Relaxed structures from a DFT study of these cases:
- the reaction SiMe2(NMe2)2 → C6H17N2Si* + H* (by C-H scission; SiMe2(NMe2)2 = bis(dimethylamino)dimethylsilane) on bare Mo(110)
- the reaction SiMe2(NMe2)2 → SiMe2(NMe2)* + NMe2* (SiMe2(NMe2)2 = bis(dimethylamino)dimethylsilane) on bare Mo(110)
- bis(dimethylamino)dimethylsilane adsorbed on bare Mo(110)

They can include metastable forms and reference structures, such as a clean host or a free molecule. Learned potentials proposed many of the starting structures, and made any amorphous part.

A slab (C6H18Mo64N2Si), relaxed in r2SCAN+rVV10 with the first 32 atoms held:
91
Lattice="10.8912 0 0 -3.6304 10.2683 0 0 0 27.5" pbc="T T F"
Mo 0.908 1.284 6
Mo 3.63 1.284 6
Mo 6.353 1.284 6
Mo 9.076 1.284 6
Mo 0 3.851 6
Mo 2.723 3.851 6
Mo 5.446 3.851 6
Mo 8.168 3.851 6
Mo -0.908 6.418 6
Mo 1.815 6.418 6
Mo 4.538 6.418 6
Mo 7.261 6.418 6
Mo -1.815 8.985 6
Mo 0.908 8.985 6
Mo 3.63 8.985 6
Mo 6.353 8.985 6
Mo 0 0 8.223
Mo 2.723 0 8.223
Mo 5.446 0 8.223
Mo 8.168 0 8.223
Mo -0.908 2.567 8.223
Mo 1.815 2.567 8.223
Mo 4.538 2.567 8.223
Mo 7.261 2.567 8.223
Mo -1.815 5.134 8.223
Mo 0.908 5.134 8.223
Mo 3.63 5.134 8.223
Mo 6.353 5.134 8.223
Mo -2.723 7.701 8.223
Mo 0 7.701 8.223
Mo 2.723 7.701 8.223
Mo 5.446 7.701 8.223
Mo 3.634 1.281 10.45
Mo 0 3.851 10.446
Mo 2.721 3.851 10.443
Mo -0.905 6.42 10.445
Mo 4.541 6.415 10.449
Mo 6.351 8.987 10.448
Mo 0.924 1.271 10.462
Mo 6.354 1.28 10.452
Mo 9.076 1.282 10.45
Mo 5.445 3.847 10.457
Mo 8.169 3.853 10.458
Mo 1.796 6.434 10.458
Mo 7.259 6.417 10.454
Mo -1.796 8.976 10.469
Mo 0.89 8.997 10.47
Mo 3.63 8.983 10.451
Mo 8.149 7.666 12.544
Mo 5.451 0.021 12.596
Mo 8.174 0.001 12.578
Mo 10.865 0.005 12.581
Mo 1.814 2.594 12.559
Mo 4.554 2.588 12.565
Mo 7.272 2.568 12.596
Mo 9.973 2.573 12.587
Mo 0.902 5.129 12.556
Mo 3.641 5.136 12.583
Mo 6.342 5.135 12.598
Mo 9.077 5.115 12.583
Mo 2.735 7.695 12.554
Mo 5.44 7.694 12.591
Mo -0.009 7.706 12.741
Mo -0.898 10.264 12.699
H 0.341 0.468 14.91
H 2.336 9.897 14.938
N 2.424 0.138 15.06
H 1.845 2.17 15.09
H 3.595 1.914 15.241
H 2.174 7.521 15.232
N 0.037 7.655 15.163
H -2.839 9.028 15.163
H -0.97 5.808 15.276
H 1.318 5.977 15.279
H -2.04 7.199 15.4
C -2.595 10.053 15.437
C 2.621 1.531 15.539
C 1.295 7.011 15.634
C -1.066 6.813 15.698
Si 0.017 9.329 15.829
C 1.721 10.069 15.835
H 5.328 0.876 16.014
H -2.774 10.203 16.509
H 2.506 1.599 16.63
H 1.351 7.004 16.733
H 2.282 9.614 16.659
H -1.016 6.743 16.791
C -0.475 9.193 17.638
H -1.484 8.818 17.809
H -0.397 10.172 18.117
H 0.216 8.531 18.165

A slab (C6H18Mo64N2Si), relaxed in r2SCAN+rVV10 with the first 32 atoms held:
91
Lattice="10.8912 0 0 -3.6304 10.2683 0 0 0 27.5" pbc="T T F"
Mo 0.908 1.284 6
Mo 3.63 1.284 6
Mo 6.353 1.284 6
Mo 9.076 1.284 6
Mo 0 3.851 6
Mo 2.723 3.851 6
Mo 5.446 3.851 6
Mo 8.168 3.851 6
Mo -0.908 6.418 6
Mo 1.815 6.418 6
Mo 4.538 6.418 6
Mo 7.261 6.418 6
Mo -1.815 8.985 6
Mo 0.908 8.985 6
Mo 3.63 8.985 6
Mo 6.353 8.985 6
Mo 0 0 8.223
Mo 2.723 0 8.223
Mo 5.446 0 8.223
Mo 8.168 0 8.223
Mo -0.908 2.567 8.223
Mo 1.815 2.567 8.223
Mo 4.538 2.567 8.223
Mo 7.261 2.567 8.223
Mo -1.815 5.134 8.223
Mo 0.908 5.134 8.223
Mo 3.63 5.134 8.223
Mo 6.353 5.134 8.223
Mo -2.723 7.701 8.223
Mo 0 7.701 8.223
Mo 2.723 7.701 8.223
Mo 5.446 7.701 8.223
Mo 3.633 1.286 10.446
Mo 9.079 1.281 10.449
Mo -0.002 3.852 10.448
Mo 4.541 6.416 10.449
Mo 0.908 8.985 10.447
Mo 3.629 8.986 10.443
Mo 0.906 1.283 10.454
Mo 6.335 1.299 10.457
Mo 2.742 3.84 10.469
Mo 8.167 3.849 10.451
Mo 5.428 3.864 10.47
Mo -0.907 6.416 10.451
Mo 1.831 6.405 10.461
Mo 7.261 6.414 10.452
Mo -1.815 8.985 10.459
Mo 6.353 8.982 10.457
Mo 1.797 2.531 12.545
Mo 8.178 0 12.583
Mo 10.88 0.001 12.597
Mo 7.272 2.558 12.553
Mo 9.977 2.559 12.591
Mo -1.808 5.133 12.578
Mo 0.883 5.139 12.58
Mo 6.357 5.154 12.599
Mo -2.71 7.702 12.596
Mo -0.01 7.708 12.588
Mo 2.72 7.726 12.56
Mo 5.46 7.722 12.563
Mo -0.906 10.249 12.585
Mo 1.81 10.262 12.557
Mo 4.527 2.571 12.743
Mo 3.639 5.129 12.699
H 6.876 4.731 14.905
H 1.239 5.588 14.917
N 3.325 5.272 15.058
H 2.729 7.299 15.086
H 6.717 2.397 15.23
N 4.58 2.526 15.165
H 1.702 3.883 15.162
H 4.482 7.058 15.24
H 3.581 0.676 15.295
H 5.865 0.852 15.287
H 2.504 2.063 15.404
C 1.94 4.908 15.439
C 3.511 6.667 15.536
C 5.84 1.888 15.637
C 3.48 1.685 15.707
Si 4.56 4.205 15.821
C 6.261 4.949 15.795
H 6.242 6.031 15.924
H 1.764 5.052 16.512
H 6.827 4.531 16.635
H 3.392 6.736 16.627
H 5.899 1.887 16.735
H 3.529 1.626 16.801
C 4.09 4.08 17.636
H 3.081 3.713 17.823
H 4.182 5.061 18.11
H 4.784 3.416 18.157

A slab (C6H18Mo64N2Si), relaxed in r2SCAN+rVV10 with the first 32 atoms held:
91
Lattice="10.8912 0 0 -3.6304 10.2683 0 0 0 27.5" pbc="T T F"
Mo 0.908 1.284 6
Mo 3.63 1.284 6
Mo 6.353 1.284 6
Mo 9.076 1.284 6
Mo 0 3.851 6
Mo 2.723 3.851 6
Mo 5.446 3.851 6
Mo 8.168 3.851 6
Mo -0.908 6.418 6
Mo 1.815 6.418 6
Mo 4.538 6.418 6
Mo 7.261 6.418 6
Mo -1.815 8.985 6
Mo 0.908 8.985 6
Mo 3.63 8.985 6
Mo 6.353 8.985 6
Mo 0 0 8.223
Mo 2.723 0 8.223
Mo 5.446 0 8.223
Mo 8.168 0 8.223
Mo -0.908 2.567 8.223
Mo 1.815 2.567 8.223
Mo 4.538 2.567 8.223
Mo 7.261 2.567 8.223
Mo -1.815 5.134 8.223
Mo 0.908 5.134 8.223
Mo 3.63 5.134 8.223
Mo 6.353 5.134 8.223
Mo -2.723 7.701 8.223
Mo 0 7.701 8.223
Mo 2.723 7.701 8.223
Mo 5.446 7.701 8.223
Mo 3.63 1.284 10.445
Mo 6.353 1.283 10.447
Mo 5.446 3.851 10.443
Mo 8.168 3.851 10.448
Mo 7.259 6.418 10.445
Mo -1.818 8.987 10.442
Mo 0.911 1.284 10.457
Mo 9.076 1.283 10.459
Mo 0.001 3.855 10.45
Mo 2.706 3.863 10.469
Mo -0.891 6.406 10.457
Mo 1.82 6.413 10.458
Mo 4.521 6.43 10.469
Mo 0.924 8.973 10.459
Mo 3.626 8.982 10.451
Mo 6.354 8.982 10.457
Mo -0.009 7.708 12.549
Mo 5.448 0.006 12.578
Mo 8.172 0.02 12.568
Mo 1.815 2.549 12.574
Mo 4.552 2.543 12.565
Mo 7.25 2.574 12.598
Mo 9.967 2.557 12.569
Mo 3.633 5.133 12.59
Mo 6.379 5.128 12.564
Mo 9.071 5.13 12.576
Mo -2.721 7.709 12.583
Mo 5.464 7.706 12.574
Mo -3.625 10.265 12.596
Mo -0.914 10.265 12.583
Mo 0.902 5.154 12.725
Mo 2.702 7.702 12.726
H 4.355 4.633 14.66
H 1.851 3.209 15.113
N 0.932 5.139 15.109
H 4.862 7.433 15.105
N 2.737 7.676 15.109
H -1.177 5.132 15.23
H 2.061 9.673 15.233
H 0.083 3.216 15.278
H 4.282 9.103 15.271
H -0.459 6.733 15.397
H 0.779 8.475 15.405
C 1.002 3.727 15.574
C 3.904 4.937 15.629
C 4.098 8.068 15.568
C -0.334 5.684 15.663
Si 2.391 6.012 15.724
C 1.813 8.696 15.667
H 3.698 3.996 16.146
H 4.716 5.433 16.167
H 1.1 3.665 16.667
H 4.194 7.996 16.66
H -0.371 5.565 16.753
H 1.919 8.769 16.757
C 2.091 6.226 17.571
H 1.225 6.838 17.82
H 1.953 5.252 18.047
H 2.963 6.684 18.044

A slab (C6H18Mo64N2Si), relaxed in r2SCAN+rVV10 with the first 32 atoms held:
91
Lattice="10.8912 0 0 -3.6304 10.2683 0 0 0 27.5" pbc="T T F"
Mo 0.908 1.284 6
Mo 3.63 1.284 6
Mo 6.353 1.284 6
Mo 9.076 1.284 6
Mo 0 3.851 6
Mo 2.723 3.851 6
Mo 5.446 3.851 6
Mo 8.168 3.851 6
Mo -0.908 6.418 6
Mo 1.815 6.418 6
Mo 4.538 6.418 6
Mo 7.261 6.418 6
Mo -1.815 8.985 6
Mo 0.908 8.985 6
Mo 3.63 8.985 6
Mo 6.353 8.985 6
Mo 0 0 8.223
Mo 2.723 0 8.223
Mo 5.446 0 8.223
Mo 8.168 0 8.223
Mo -0.908 2.567 8.223
Mo 1.815 2.567 8.223
Mo 4.538 2.567 8.223
Mo 7.261 2.567 8.223
Mo -1.815 5.134 8.223
Mo 0.908 5.134 8.223
Mo 3.63 5.134 8.223
Mo 6.353 5.134 8.223
Mo -2.723 7.701 8.223
Mo 0 7.701 8.223
Mo 2.723 7.701 8.223
Mo 5.446 7.701 8.223
Mo 3.633 1.286 10.446
Mo 9.08 1.282 10.449
Mo -0.003 3.852 10.448
Mo 4.541 6.416 10.45
Mo 0.908 8.985 10.447
Mo 3.629 8.985 10.443
Mo 0.906 1.284 10.454
Mo 6.335 1.298 10.458
Mo 2.742 3.841 10.469
Mo 8.167 3.849 10.451
Mo 5.428 3.863 10.471
Mo -0.907 6.416 10.451
Mo 1.83 6.406 10.461
Mo 7.261 6.414 10.452
Mo -1.815 8.987 10.459
Mo 6.353 8.982 10.458
Mo 1.797 2.531 12.544
Mo 8.178 0.002 12.583
Mo 10.88 0.001 12.597
Mo 7.273 2.56 12.555
Mo 9.978 2.559 12.591
Mo -1.809 5.134 12.579
Mo 0.882 5.139 12.58
Mo 6.36 5.155 12.596
Mo -2.711 7.701 12.597
Mo -0.01 7.707 12.588
Mo 2.72 7.728 12.561
Mo 5.461 7.723 12.563
Mo -0.907 10.249 12.584
Mo 1.81 10.262 12.557
Mo 4.529 2.572 12.742
Mo 3.639 5.129 12.697
H 6.877 4.811 14.924
H 1.247 5.588 14.912
N 3.332 5.271 15.058
H 2.742 7.3 15.082
H 6.727 2.405 15.22
N 4.589 2.527 15.163
H 1.708 3.883 15.166
H 4.494 7.054 15.235
H 3.594 0.673 15.286
H 5.881 0.856 15.28
H 2.516 2.058 15.41
C 1.947 4.91 15.438
C 3.522 6.666 15.533
C 5.853 1.892 15.629
C 3.494 1.679 15.705
Si 4.564 4.203 15.825
C 6.263 4.955 15.828
H 6.231 6.025 16.033
H 1.769 5.059 16.511
H 6.834 4.485 16.636
H 3.405 6.737 16.624
H 5.917 1.892 16.728
H 3.549 1.612 16.799
C 4.081 4.069 17.636
H 3.074 3.692 17.812
H 4.158 5.05 18.112
H 4.776 3.411 18.163

A slab (C6H18Mo64N2Si), relaxed in r2SCAN+rVV10 with the first 32 atoms held:
91
Lattice="10.8912 0 0 -3.6304 10.2683 0 0 0 27.5" pbc="T T F"
Mo 0.908 1.284 6
Mo 3.63 1.284 6
Mo 6.353 1.284 6
Mo 9.076 1.284 6
Mo 0 3.851 6
Mo 2.723 3.851 6
Mo 5.446 3.851 6
Mo 8.168 3.851 6
Mo -0.908 6.418 6
Mo 1.815 6.418 6
Mo 4.538 6.418 6
Mo 7.261 6.418 6
Mo -1.815 8.985 6
Mo 0.908 8.985 6
Mo 3.63 8.985 6
Mo 6.353 8.985 6
Mo 0 0 8.223
Mo 2.723 0 8.223
Mo 5.446 0 8.223
Mo 8.168 0 8.223
Mo -0.908 2.567 8.223
Mo 1.815 2.567 8.223
Mo 4.538 2.567 8.223
Mo 7.261 2.567 8.223
Mo -1.815 5.134 8.223
Mo 0.908 5.134 8.223
Mo 3.63 5.134 8.223
Mo 6.353 5.134 8.223
Mo -2.723 7.701 8.223
Mo 0 7.701 8.223
Mo 2.723 7.701 8.223
Mo 5.446 7.701 8.223
Mo -0.004 3.852 10.449
Mo 8.167 3.851 10.45
Mo -0.906 6.418 10.449
Mo 0.909 8.984 10.448
Mo 3.629 8.988 10.45
Mo 0.909 1.283 10.458
Mo 3.635 1.286 10.452
Mo 6.353 1.285 10.45
Mo 9.078 1.282 10.455
Mo 2.726 3.85 10.455
Mo 5.426 3.864 10.47
Mo 1.832 6.406 10.466
Mo 4.54 6.414 10.456
Mo 7.26 6.411 10.451
Mo -1.816 8.986 10.456
Mo 6.353 8.984 10.457
Mo 8.172 0.011 12.593
Mo 10.885 0.002 12.598
Mo 1.799 2.536 12.555
Mo 4.524 2.562 12.605
Mo 7.272 2.559 12.565
Mo 9.974 2.558 12.595
Mo -1.813 5.134 12.574
Mo 0.885 5.13 12.576
Mo 6.353 5.147 12.608
Mo -2.709 7.702 12.593
Mo -0.018 7.715 12.58
Mo 2.72 7.724 12.578
Mo 5.47 7.726 12.555
Mo -0.901 10.255 12.593
Mo 1.816 10.266 12.576
Mo 3.637 5.128 12.719
H 1.166 5.451 14.877
H 2.502 7.349 14.868
H 5.086 2.405 14.992
H 6.688 4.659 14.975
N 3.283 5.38 15.078
H 1.83 3.823 15.228
H 4.259 7.273 15.227
C 1.936 4.886 15.441
C 3.292 6.816 15.437
H 3.436 2.278 15.626
H 6.257 6.273 15.57
C 4.426 2.687 15.831
C 6.207 5.209 15.805
Si 4.513 4.519 16.13
H 1.714 5.074 16.5
H 3.036 6.964 16.495
H 4.835 2.158 16.698
H 6.852 5.026 16.67
N 4.12 4.813 17.78
H 5.284 6.557 17.928
H 2.875 3.13 17.969
C 3.21 3.99 18.55
C 4.597 5.959 18.527
H 3.77 6.611 18.842
H 2.319 4.551 18.863
H 5.128 5.643 19.435
H 3.696 3.613 19.46

A slab (C6H18Mo64N2Si), relaxed in r2SCAN+rVV10 with the first 32 atoms held:
91
Lattice="10.8912 0 0 -3.6304 10.2683 0 0 0 27.5" pbc="T T F"
Mo 0.908 1.284 6
Mo 3.63 1.284 6
Mo 6.353 1.284 6
Mo 9.076 1.284 6
Mo 0 3.851 6
Mo 2.723 3.851 6
Mo 5.446 3.851 6
Mo 8.168 3.851 6
Mo -0.908 6.418 6
Mo 1.815 6.418 6
Mo 4.538 6.418 6
Mo 7.261 6.418 6
Mo -1.815 8.985 6
Mo 0.908 8.985 6
Mo 3.63 8.985 6
Mo 6.353 8.985 6
Mo 0 0 8.223
Mo 2.723 0 8.223
Mo 5.446 0 8.223
Mo 8.168 0 8.223
Mo -0.908 2.567 8.223
Mo 1.815 2.567 8.223
Mo 4.538 2.567 8.223
Mo 7.261 2.567 8.223
Mo -1.815 5.134 8.223
Mo 0.908 5.134 8.223
Mo 3.63 5.134 8.223
Mo 6.353 5.134 8.223
Mo -2.723 7.701 8.223
Mo 0 7.701 8.223
Mo 2.723 7.701 8.223
Mo 5.446 7.701 8.223
Mo 3.628 1.286 10.449
Mo 4.539 6.418 10.446
Mo 7.259 6.419 10.441
Mo -1.812 8.984 10.449
Mo 3.633 8.987 10.445
Mo 0.905 1.282 10.453
Mo 6.372 1.274 10.469
Mo 9.059 1.296 10.47
Mo 0.001 3.847 10.452
Mo 2.724 3.85 10.45
Mo 5.461 3.838 10.461
Mo 8.171 3.848 10.451
Mo -0.908 6.415 10.457
Mo 1.815 6.419 10.459
Mo 0.907 8.985 10.453
Mo 6.335 8.999 10.456
Mo 1.796 10.233 12.544
Mo -0.897 2.587 12.6
Mo 1.823 2.567 12.581
Mo 4.511 2.572 12.581
Mo 0.92 5.134 12.596
Mo 3.621 5.139 12.588
Mo -1.801 5.156 12.559
Mo 6.353 5.161 12.56
Mo -2.714 7.705 12.582
Mo -0.012 7.701 12.596
Mo 2.723 7.681 12.583
Mo 5.44 7.693 12.557
Mo -3.618 10.261 12.557
Mo -0.912 10.261 12.592
Mo 8.163 0.003 12.74
Mo 7.263 2.563 12.695
H -0.812 3.086 14.911
H 4.899 3.07 14.963
N 6.976 2.699 15.069
H 6.446 4.746 15.095
H 5.318 1.352 15.163
H 6.712 10.014 15.19
N 4.581 10.214 15.153
H 8.189 4.449 15.265
H 3.536 8.388 15.26
H 5.811 8.501 15.294
H 2.495 9.8 15.396
C 5.587 2.364 15.462
C 7.202 4.088 15.549
C 5.825 9.545 15.622
C 3.462 9.391 15.688
Si 8.204 1.621 15.821
C 9.866 2.452 15.79
H -0.197 1.751 15.89
H 5.433 2.484 16.542
H -0.978 3.139 16.642
H 7.078 4.157 16.64
H 5.9 9.564 16.72
H 3.515 9.312 16.78
C 7.743 1.469 17.637
H 6.762 1.033 17.824
H 7.764 2.455 18.107
H 8.48 0.856 18.164

A slab (C6H18Mo64N2Si), relaxed in r2SCAN+rVV10 with the first 32 atoms held:
91
Lattice="10.8912 0 0 -3.6304 10.2683 0 0 0 27.5" pbc="T T F"
Mo 0.908 1.284 6
Mo 3.63 1.284 6
Mo 6.353 1.284 6
Mo 9.076 1.284 6
Mo 0 3.851 6
Mo 2.723 3.851 6
Mo 5.446 3.851 6
Mo 8.168 3.851 6
Mo -0.908 6.418 6
Mo 1.815 6.418 6
Mo 4.538 6.418 6
Mo 7.261 6.418 6
Mo -1.815 8.985 6
Mo 0.908 8.985 6
Mo 3.63 8.985 6
Mo 6.353 8.985 6
Mo 0 0 8.223
Mo 2.723 0 8.223
Mo 5.446 0 8.223
Mo 8.168 0 8.223
Mo -0.908 2.567 8.223
Mo 1.815 2.567 8.223
Mo 4.538 2.567 8.223
Mo 7.261 2.567 8.223
Mo -1.815 5.134 8.223
Mo 0.908 5.134 8.223
Mo 3.63 5.134 8.223
Mo 6.353 5.134 8.223
Mo -2.723 7.701 8.223
Mo 0 7.701 8.223
Mo 2.723 7.701 8.223
Mo 5.446 7.701 8.223
Mo 2.699 3.849 10.441
Mo -0.005 3.861 10.445
Mo 5.446 3.854 10.446
Mo 1.806 6.425 10.439
Mo 4.534 6.442 10.444
Mo 3.625 8.983 10.445
Mo 0.902 1.274 10.456
Mo 3.635 1.278 10.454
Mo 6.342 1.284 10.456
Mo 9.073 1.284 10.451
Mo 8.16 3.86 10.454
Mo -0.892 6.405 10.466
Mo 7.269 6.414 10.455
Mo -1.814 8.982 10.455
Mo 0.929 8.972 10.467
Mo 6.364 8.99 10.458
Mo 1.774 2.561 12.536
Mo 3.609 5.142 12.493
Mo 5.476 7.719 12.546
Mo 0.018 0.001 12.59
Mo 2.716 -0.001 12.611
Mo 8.167 0.033 12.567
Mo 7.272 2.556 12.592
Mo 9.944 2.566 12.571
Mo 6.337 5.089 12.627
Mo 9.063 5.122 12.594
Mo -2.703 7.706 12.591
Mo 0.032 7.68 12.571
Mo 1.844 10.267 12.604
Mo 4.557 2.594 12.655
Mo 0.918 5.146 12.745
Mo 2.72 7.694 12.74
H 4.191 0.913 13.723
C 4.383 4.603 14.503
H 5.281 7.19 14.846
H 2.229 2.906 14.866
H 4.336 3.563 14.897
H 5.351 4.998 14.886
N 3.15 7.357 15.045
N 1.378 4.865 15.055
H 4.653 8.837 15.145
H 0.472 2.962 15.178
C 1.43 3.429 15.419
Si 3.021 5.573 15.372
C 4.527 7.781 15.396
H 0.075 6.477 15.54
H 1.204 8.064 15.54
H -0.645 4.879 15.626
H 2.479 9.268 15.605
C 0.262 5.45 15.842
C 2.239 8.226 15.831
H 1.629 3.284 16.489
H 4.737 7.65 16.465
H 0.467 5.4 16.919
H 2.361 8.058 16.909
C 3.272 5.405 17.234
H 3.246 4.352 17.523
H 4.262 5.773 17.513
H 2.538 5.934 17.846
